Sb4In2Se3S5Cl2 (P1)

This crystal was modelled from Bi2InSe4Cl (C2/m; itself a constructed crystal) by replacing Bi by Sb, then replacing 62.5% of the Se by S in an ordered pattern.

How was it computed?
We optimised the atoms and lattice with plane-wave PBEsol in VASP. We then ran the hybrid HSE06 (VASP) on the result.

Computing times, on virtual CPUs of a shared AMD EPYC server
Method | k-points | One run
PBEsol (VASP) | 4×3×3 | 4.3 min on 2 CPUs
TASK (VASP) | 4×3×3 | 33 min on 2 CPUs
DSH (VASP) | 2×2×2 | 3.1 min on 16 CPUs
HSE06 (VASP) | 2×2×2 | 3.3 min on 16 CPUs
One run is the wall time to compute the 16-atom cell from scratch, at fixed geometry with those k-points, plus any analysis of its bands, orbitals and charges, which differs between methods. One run of DSH (VASP) leaves out the run for its permittivity.

Spin-orbit coupling is left out of the properties listed below, though the crystal holds Sb. The formation energy's elemental references include the S8 molecule.

Where are the atoms?
The crystal is triclinic, P1 (No. 1), with a = 6.496 Å, b = 7.781 Å, c = 8.291 Å, α = 103.6°, β = 104.0°, γ = 107.4°. Its sites are Cl (0.491, 0.995, 0.493), (0.493, 0.498, 0.494); S (0.989, 0.078, 0.322), (0.988, 0.579, 0.326), (0.013, 0.923, 0.679), (0.314, 0.843, 0.053), (0.314, 0.340, 0.052); Se (0.990, 0.416, 0.673), (0.685, 0.156, 0.939), (0.683, 0.656, 0.940); In (0.014, 0.004, 0.004), (0.020, 0.509, 0.015); Sb (0.310, 0.255, 0.722), (0.312, 0.762, 0.724), (0.694, 0.746, 0.283), (0.689, 0.241, 0.280).

What does the calculation predict?
Method | Band gap (eV) | Formation energy (eV/atom) | Volume per atom (Å³)
PBEsol | 0.94 | −0.466 | 22.88
HSE06 | 1.64 | n/a | n/a

In PBEsol the gap is indirect; the valence edge is mainly Se p and S p. r2SCAN in the program VASP has no result, as it relaxes the crystal to another structure. r2SCAN in the program GPAW has no result, as it relaxes the crystal to another structure.

What is known of its stability?
At 0 K, the machine-learned potential PET-OMAD-S finds no imaginary vibration in a supercell of 32 atoms. Its PBEsol energy of mixing from Sb2InSe4Cl and Sb2InS4Cl in the C2/m structure is +8 meV/atom.